Relaxed structures from a DFT study of these cases:
- a 2-atom In cluster on α-cristobalite SiO2(101) with 4.9 single silanols per nm²
- a single In adatom on α-cristobalite SiO2(101) with 4.9 single silanols per nm²
- a 3-atom In cluster on α-cristobalite SiO2(101) with 4.9 single silanols per nm²
- a 4-atom In cluster on α-cristobalite SiO2(101) with 4.9 single silanols per nm²
- a 5-atom In cluster on α-cristobalite SiO2(101) with 4.9 single silanols per nm²
- a 6-atom In cluster on α-cristobalite SiO2(101) with 4.9 single silanols per nm²

They can include metastable forms and reference structures, such as a clean host or a free molecule. Learned potentials proposed many of the starting structures, and made any amorphous part.

A slab (H16In6O64Si32), relaxed in r2SCAN+rVV10 with the first 40 atoms held:
118
Lattice="12.8567 0 0 -2.0524 12.6918 0 0 0 26.8" pbc="T T F"
H 7.08 2.814 2
H 3.353 5.987 2
H -0.375 9.16 2
H 8.755 12.333 2
H 1.73 0.184 2.474
H 10.859 3.357 2.474
H 7.132 6.53 2.474
H 3.405 9.703 2.474
O 5.86 1.102 3.332
O 2.133 4.275 3.332
O 11.262 7.448 3.332
O 7.535 10.621 3.332
Si 6.589 2.542 3.355
Si 2.862 5.715 3.355
Si -0.866 8.888 3.355
Si 8.264 12.061 3.355
Si 2.254 0.294 3.843
O 9.267 0.518 3.774
Si 11.383 3.467 3.843
O 5.539 3.691 3.774
Si 7.656 6.64 3.843
O 1.812 6.864 3.774
Si 3.929 9.813 3.843
O 10.941 10.037 3.774
O 0 2.816 3.898
O 9.129 5.989 3.898
O 5.402 9.162 3.898
O 1.675 12.335 3.898
Si 5.232 0.017 4.345
O 2.383 1.84 4.29
Si 1.505 3.19 4.345
O 11.512 5.013 4.29
Si 10.634 6.363 4.345
O 7.785 8.186 4.29
Si 6.907 9.536 4.345
O 4.058 11.359 4.29
O 7.806 2.578 4.414
O 4.078 5.75 4.414
O 0.351 8.923 4.414
O 9.48 12.096 4.414
Si 5.372 4.894 4.847
Si 1.648 8.063 4.848
Si 9.106 1.722 4.859
O 10.409 2.675 4.864
O 6.683 5.84 4.867
O 2.953 9.017 4.863
Si 10.78 11.238 4.853
O -0.774 12.193 4.863
O 5.239 0.646 5.834
O 1.532 3.842 5.815
O 10.693 6.98 5.831
O 6.952 10.147 5.837
O 5.128 4.338 6.344
O 1.427 7.466 6.328
O 8.922 1.195 6.378
O 10.589 10.67 6.352
O 0.127 2.13 7.218
Si 4.619 0.385 7.301
Si 0.883 3.562 7.258
O 9.241 5.323 7.265
Si 10.057 6.728 7.283
O 5.506 8.476 7.258
Si 6.308 9.881 7.289
O 1.808 11.651 7.293
O -0.156 4.739 7.624
O 9.027 7.932 7.593
O 5.294 11.088 7.628
O 3.6 1.58 7.68
Si 1.954 7.645 7.847
Si 9.407 1.36 7.919
Si 5.659 4.511 7.857
Si -1.753 10.86 7.878
O 7.129 3.86 7.977
O 3.426 6.995 7.995
O 10.895 0.778 8.119
O -0.287 10.226 8.075
O 2.098 9.206 8.229
Si 8.637 4.287 8.348
O 5.802 6.057 8.31
O -1.648 12.419 8.281
O 5.815 0.408 8.392
Si 12.448 1.117 8.37
O 9.477 2.915 8.385
O 2.059 3.583 8.362
O 11.198 6.721 8.42
Si 4.939 7.43 8.358
O 7.473 9.874 8.416
Si 1.258 10.578 8.385
Si 8.822 9.043 8.746
O 8.394 0.511 8.848
Si 3.364 2.737 8.788
Si -0.331 5.859 8.788
O 0.928 6.874 8.823
O 10.058 10.078 8.836
Si 5.064 12.215 8.766
O 4.661 3.713 8.854
O -0.2 1.826 9.824
O 8.713 4.994 9.831
O 5.086 8.186 9.79
H 8.66 5.961 9.902
O 1.393 11.175 9.883
O 8.678 8.156 10.107
H 0.679 1.748 10.22
O 2.995 2.123 10.241
O -0.523 5.157 10.231
H 2.281 11.297 10.238
O 4.737 11.495 10.189
H -0.467 4.196 10.266
H 5.014 10.575 10.287
H 5.183 7.62 10.577
H 3.668 2.032 10.928
H 8.59 8.578 10.965
In 6.614 2.147 11.621
In 4.664 5.018 11.871
In 8.941 3.793 12.085
In 6.959 6.362 12.87
In 5.155 3.067 13.923
In 7.625 4.345 14.756

A slab (H16In6O64Si32), relaxed in PBEsol with the first 40 atoms held:
118
Lattice="12.8567 0 0 -2.0524 12.6918 0 0 0 26.8" pbc="T T F"
H 7.08 2.814 2
H 3.353 5.987 2
H -0.375 9.16 2
H 8.755 12.333 2
H 1.73 0.184 2.474
H 10.859 3.357 2.474
H 7.132 6.53 2.474
H 3.405 9.703 2.474
O 5.86 1.102 3.332
O 2.133 4.275 3.332
O 11.262 7.448 3.332
O 7.535 10.621 3.332
Si 6.589 2.542 3.355
Si 2.862 5.715 3.355
Si -0.866 8.888 3.355
Si 8.264 12.061 3.355
Si 2.254 0.294 3.843
O 9.267 0.518 3.774
Si 11.383 3.467 3.843
O 5.539 3.691 3.774
Si 7.656 6.64 3.843
O 1.812 6.864 3.774
Si 3.929 9.813 3.843
O 10.941 10.037 3.774
O 0 2.816 3.898
O 9.129 5.989 3.898
O 5.402 9.162 3.898
O 1.675 12.335 3.898
Si 5.232 0.017 4.345
O 2.383 1.84 4.29
Si 1.505 3.19 4.345
O 11.512 5.013 4.29
Si 10.634 6.363 4.345
O 7.785 8.186 4.29
Si 6.907 9.536 4.345
O 4.058 11.359 4.29
O 7.806 2.578 4.414
O 4.078 5.75 4.414
O 0.351 8.923 4.414
O 9.48 12.096 4.414
Si 9.104 1.715 4.862
O 10.413 2.672 4.881
Si 5.382 4.892 4.87
O 6.688 5.849 4.88
Si 1.653 8.067 4.877
O 2.962 9.02 4.879
Si 10.777 11.24 4.856
O -0.766 12.189 4.883
O 5.319 0.638 5.836
O 10.629 6.989 5.845
O 6.942 10.178 5.83
O 1.54 3.781 5.858
O 8.879 1.116 6.351
O 5.197 4.348 6.391
O 1.467 7.564 6.415
O 10.521 10.688 6.358
O 5.518 8.45 7.227
O 1.788 11.647 7.222
Si 4.646 0.365 7.275
O 0.039 2.168 7.331
Si 0.899 3.544 7.326
O 9.253 5.303 7.331
Si 10.009 6.738 7.323
Si 6.283 9.884 7.273
O 3.619 1.588 7.558
O 5.226 11.064 7.624
O -0.071 4.796 7.661
O 8.977 7.933 7.701
Si 9.392 1.296 7.883
Si 5.689 4.526 7.936
Si 11.053 10.876 7.877
Si 1.932 7.757 7.97
O -0.338 10.204 8.003
O 10.858 0.63 8.066
O 7.159 3.899 8.165
O 3.414 7.151 8.202
O 9.538 2.855 8.276
O -1.646 12.426 8.33
O 5.773 0.364 8.445
Si 12.371 1.09 8.43
O 5.774 6.082 8.383
O 11.206 6.788 8.418
Si 4.975 7.488 8.429
O 2.02 9.312 8.445
O 7.433 9.918 8.411
Si 1.162 10.687 8.377
O 2.066 3.504 8.46
Si 8.716 4.245 8.454
Si 3.421 2.663 8.758
Si -0.347 5.909 8.81
Si 8.767 9.091 8.825
Si 5.05 12.186 8.787
O 8.359 0.512 8.865
O 4.648 3.711 8.885
O 0.913 6.928 8.926
O 10.039 10.101 8.879
O 1.234 11.609 9.736
O 12.523 1.804 9.891
O 5.217 8.261 9.859
H 3.211 0.822 10.008
O 8.902 4.831 9.955
O 3.296 1.801 10.157
H 9.82 4.991 10.25
O -0.72 5.187 10.23
H 6.116 8.174 10.237
H 4.896 10.449 10.191
O 4.85 11.429 10.235
O 8.462 8.466 10.297
H -0.379 4.283 10.365
H 0.814 11.272 10.576
H -0.143 1.234 10.669
H 9.123 8.64 11.004
In 10.406 11.071 12.105
In -0.731 8.77 12.212
In 3.556 12.179 12.529
In 3.844 1.905 12.635
In 1.611 0.065 13.109
In 1.281 10.49 13.208

A slab (H16In6O64Si32), relaxed in rev-vdW-DF2 with the first 40 atoms held:
118
Lattice="12.8567 0 0 -2.0524 12.6918 0 0 0 26.8" pbc="T T F"
H 7.08 2.814 2
H 3.353 5.987 2
H -0.375 9.16 2
H 8.755 12.333 2
H 1.73 0.184 2.474
H 10.859 3.357 2.474
H 7.132 6.53 2.474
H 3.405 9.703 2.474
O 5.86 1.102 3.332
O 2.133 4.275 3.332
O 11.262 7.448 3.332
O 7.535 10.621 3.332
Si 6.589 2.542 3.355
Si 2.862 5.715 3.355
Si -0.866 8.888 3.355
Si 8.264 12.061 3.355
Si 2.254 0.294 3.843
O 9.267 0.518 3.774
Si 11.383 3.467 3.843
O 5.539 3.691 3.774
Si 7.656 6.64 3.843
O 1.812 6.864 3.774
Si 3.929 9.813 3.843
O 10.941 10.037 3.774
O 0 2.816 3.898
O 9.129 5.989 3.898
O 5.402 9.162 3.898
O 1.675 12.335 3.898
Si 5.232 0.017 4.345
O 2.383 1.84 4.29
Si 1.505 3.19 4.345
O 11.512 5.013 4.29
Si 10.634 6.363 4.345
O 7.785 8.186 4.29
Si 6.907 9.536 4.345
O 4.058 11.359 4.29
O 7.806 2.578 4.414
O 4.078 5.75 4.414
O 0.351 8.923 4.414
O 9.48 12.096 4.414
Si 9.103 1.713 4.868
O 10.415 2.671 4.891
Si 5.38 4.889 4.874
O 6.689 5.848 4.891
Si 1.652 8.064 4.88
O 2.964 9.02 4.891
Si 10.776 11.237 4.863
O -0.765 12.19 4.893
O 5.314 0.654 5.834
O 10.639 6.997 5.846
O 6.936 10.183 5.833
O 1.541 3.799 5.855
O 8.873 1.105 6.356
O 5.177 4.321 6.386
O 1.45 7.532 6.408
O 10.517 10.662 6.359
O 5.531 8.443 7.243
O 1.813 11.632 7.217
Si 4.644 0.371 7.277
O 0.068 2.146 7.316
Si 0.897 3.547 7.322
O 9.264 5.289 7.32
Si 10.009 6.736 7.321
Si 6.283 9.888 7.283
O 3.591 1.574 7.575
O 5.216 11.063 7.645
O -0.105 4.778 7.662
O 8.964 7.925 7.693
Si 9.416 1.278 7.883
Si 5.703 4.489 7.924
Si 11.08 10.837 7.874
O 10.882 0.597 8.036
Si 1.953 7.713 7.955
O -0.307 10.16 7.977
O 7.175 3.838 8.109
O 3.432 7.076 8.147
O 9.584 2.842 8.274
O -1.611 12.393 8.321
O 5.781 0.39 8.442
Si 12.398 1.057 8.409
Si 8.722 4.215 8.431
O 5.821 6.05 8.36
O 11.2 6.79 8.432
Si 4.987 7.441 8.418
O 2.07 9.273 8.421
O 7.443 9.934 8.418
Si 1.197 10.646 8.362
O 2.066 3.53 8.461
Si 3.408 2.664 8.77
Si -0.352 5.9 8.816
Si 8.768 9.084 8.826
Si 5.052 12.2 8.802
O 8.379 0.51 8.876
O 4.66 3.69 8.89
O 0.926 6.903 8.927
O 10.069 10.063 8.886
O 1.264 11.55 9.732
O 12.537 1.771 9.877
O 8.854 4.812 9.94
O 5.17 8.185 9.873
H 3.178 0.849 10.064
O 3.265 1.826 10.183
O -0.712 5.184 10.248
H 9.755 4.934 10.291
H 6.045 8.09 10.297
O 8.434 8.462 10.3
H 4.813 10.498 10.255
O 4.851 11.476 10.266
H -0.346 4.294 10.404
H 0.91 11.18 10.583
H -0.133 1.206 10.654
H 9.154 8.411 10.958
In -0.322 8.619 12.206
In 10.63 10.849 12.184
In 3.838 2.124 12.71
In 3.743 12.432 12.66
In 1.714 0.047 13.207
In 1.553 10.548 13.284

A slab (H16In6O64Si32), relaxed in PBEsol with the first 40 atoms held:
118
Lattice="12.8567 0 0 -2.0524 12.6918 0 0 0 26.8" pbc="T T F"
H 7.08 2.814 2
H 3.353 5.987 2
H -0.375 9.16 2
H 8.755 12.333 2
H 1.73 0.184 2.474
H 10.859 3.357 2.474
H 7.132 6.53 2.474
H 3.405 9.703 2.474
O 5.86 1.102 3.332
O 2.133 4.275 3.332
O 11.262 7.448 3.332
O 7.535 10.621 3.332
Si 6.589 2.542 3.355
Si 2.862 5.715 3.355
Si -0.866 8.888 3.355
Si 8.264 12.061 3.355
Si 2.254 0.294 3.843
O 9.267 0.518 3.774
Si 11.383 3.467 3.843
O 5.539 3.691 3.774
Si 7.656 6.64 3.843
O 1.812 6.864 3.774
Si 3.929 9.813 3.843
O 10.941 10.037 3.774
O 0 2.816 3.898
O 9.129 5.989 3.898
O 5.402 9.162 3.898
O 1.675 12.335 3.898
Si 5.232 0.017 4.345
O 2.383 1.84 4.29
Si 1.505 3.19 4.345
O 11.512 5.013 4.29
Si 10.634 6.363 4.345
O 7.785 8.186 4.29
Si 6.907 9.536 4.345
O 4.058 11.359 4.29
O 7.806 2.578 4.414
O 4.078 5.75 4.414
O 0.351 8.923 4.414
O 9.48 12.096 4.414
Si 9.104 1.715 4.865
O 10.412 2.672 4.881
Si 5.38 4.891 4.862
O 6.685 5.849 4.884
Si 1.653 8.068 4.864
O 2.963 9.019 4.881
Si 10.784 11.239 4.864
O -0.768 12.198 4.878
O 5.31 0.678 5.816
O 10.624 6.987 5.844
O 6.93 10.148 5.846
O 1.522 3.798 5.857
O 8.879 1.126 6.36
O 5.178 4.323 6.372
O 1.449 7.53 6.382
O 10.616 10.67 6.373
Si 4.63 0.391 7.247
O 1.818 11.649 7.181
O 0.019 2.192 7.319
Si 0.871 3.571 7.327
O 9.202 5.343 7.343
Si 9.993 6.765 7.321
Si 6.314 9.92 7.323
O 5.528 8.497 7.364
O 3.573 1.581 7.556
O 5.268 11.121 7.642
O -0.072 4.831 7.695
O 8.988 7.985 7.681
Si 9.388 1.317 7.895
Si 5.669 4.496 7.91
Si 1.959 7.73 7.913
Si -1.741 10.906 7.907
O 10.847 0.647 8.087
O 7.137 3.864 8.148
O 3.417 7.049 8.112
O -0.258 10.296 8.151
O 9.537 2.885 8.266
O 2.128 9.289 8.337
O -1.621 12.476 8.282
O 5.766 0.441 8.402
Si 12.36 1.11 8.427
Si 8.687 4.253 8.438
O 5.774 6.046 8.369
O 11.183 6.787 8.417
O 7.482 9.981 8.441
Si 1.29 10.676 8.381
O 2.035 3.498 8.469
Si 4.953 7.445 8.454
Si 3.379 2.643 8.766
Si -0.347 5.962 8.837
Si 8.816 9.129 8.838
Si 5.024 12.25 8.785
O 8.347 0.557 8.889
O 4.622 3.691 8.872
O 0.92 6.984 8.907
O 10.094 10.121 8.882
O 1.532 11.468 9.807
O 12.4 1.71 9.935
O 5.174 8.145 9.921
O 8.814 4.836 9.957
H 3.264 0.838 10.09
H 2.459 11.421 10.132
O 3.226 1.819 10.179
O 4.606 11.539 10.202
H 0.388 2.021 10.306
H 9.718 4.999 10.295
O -0.708 5.333 10.292
O 8.672 8.512 10.33
H 5.022 10.68 10.399
H 7.842 8.047 10.523
H 4.904 7.596 10.698
H 0.021 4.922 10.816
In 2.82 5.732 11.483
In 6.1 4.46 11.611
In 4.82 2.102 12.659
In 1.803 3.446 12.798
In 4.707 6.06 13.61
In 3.716 3.673 14.901

A slab (H16In6O64Si32), relaxed in rev-vdW-DF2 with the first 40 atoms held:
118
Lattice="12.8567 0 0 -2.0524 12.6918 0 0 0 26.8" pbc="T T F"
H 7.08 2.814 2
H 3.353 5.987 2
H -0.375 9.16 2
H 8.755 12.333 2
H 1.73 0.184 2.474
H 10.859 3.357 2.474
H 7.132 6.53 2.474
H 3.405 9.703 2.474
O 5.86 1.102 3.332
O 2.133 4.275 3.332
O 11.262 7.448 3.332
O 7.535 10.621 3.332
Si 6.589 2.542 3.355
Si 2.862 5.715 3.355
Si -0.866 8.888 3.355
Si 8.264 12.061 3.355
Si 2.254 0.294 3.843
O 9.267 0.518 3.774
Si 11.383 3.467 3.843
O 5.539 3.691 3.774
Si 7.656 6.64 3.843
O 1.812 6.864 3.774
Si 3.929 9.813 3.843
O 10.941 10.037 3.774
O 0 2.816 3.898
O 9.129 5.989 3.898
O 5.402 9.162 3.898
O 1.675 12.335 3.898
Si 5.232 0.017 4.345
O 2.383 1.84 4.29
Si 1.505 3.19 4.345
O 11.512 5.013 4.29
Si 10.634 6.363 4.345
O 7.785 8.186 4.29
Si 6.907 9.536 4.345
O 4.058 11.359 4.29
O 7.806 2.578 4.414
O 4.078 5.75 4.414
O 0.351 8.923 4.414
O 9.48 12.096 4.414
Si 9.102 1.712 4.87
O 10.414 2.672 4.891
Si 5.379 4.888 4.868
O 6.687 5.849 4.894
Si 1.651 8.064 4.869
O 2.964 9.019 4.891
Si 10.782 11.235 4.871
O -0.766 12.196 4.888
O 5.301 0.68 5.822
O 10.628 7.005 5.84
O 6.932 10.165 5.844
O 1.524 3.814 5.853
O 8.868 1.11 6.36
O 5.167 4.302 6.374
O 1.439 7.5 6.379
O 10.6 10.649 6.374
O 1.827 11.64 7.205
Si 4.628 0.393 7.259
O 0.06 2.172 7.32
Si 0.872 3.581 7.323
O 9.223 5.331 7.321
Si 9.991 6.771 7.315
O 5.538 8.488 7.34
Si 6.308 9.926 7.319
O 3.56 1.577 7.574
O -0.11 4.818 7.689
O 8.963 7.975 7.682
O 5.253 11.119 7.652
Si 9.412 1.296 7.887
Si 5.691 4.472 7.905
Si 1.977 7.69 7.905
Si -1.729 10.867 7.904
O 10.874 0.613 8.041
O 7.163 3.826 8.113
O 3.44 7.001 8.078
O -0.247 10.23 8.11
O 9.583 2.869 8.251
O 2.16 9.255 8.319
O -1.584 12.442 8.276
O 5.77 0.45 8.417
Si 12.386 1.075 8.411
Si 8.712 4.23 8.413
O 5.821 6.03 8.35
O 11.182 6.806 8.417
Si 4.974 7.419 8.426
O 7.475 9.986 8.446
Si 1.296 10.63 8.378
O 2.047 3.547 8.462
Si 3.374 2.662 8.772
Si -0.357 5.957 8.835
Si 8.804 9.12 8.846
Si 5.029 12.256 8.801
O 8.372 0.548 8.895
O 4.644 3.682 8.886
O 0.939 6.946 8.909
O 10.099 10.098 8.891
O 1.489 11.391 9.829
O 12.393 1.672 9.926
O 8.823 4.822 9.935
O 5.182 8.126 9.896
H 3.206 0.877 10.124
O 3.176 1.855 10.194
H 2.396 11.34 10.199
O 4.629 11.554 10.231
H 0.376 1.944 10.335
H 9.718 4.97 10.296
O -0.726 5.318 10.29
O 8.657 8.492 10.338
H 7.831 8.018 10.533
H 5.095 10.733 10.469
H 4.905 7.594 10.676
H -0.003 4.934 10.832
In 2.841 5.714 11.612
In 6.209 4.357 11.711
In 4.888 1.954 12.762
In 1.785 3.385 12.93
In 4.81 6 13.744
In 3.767 3.576 15.038
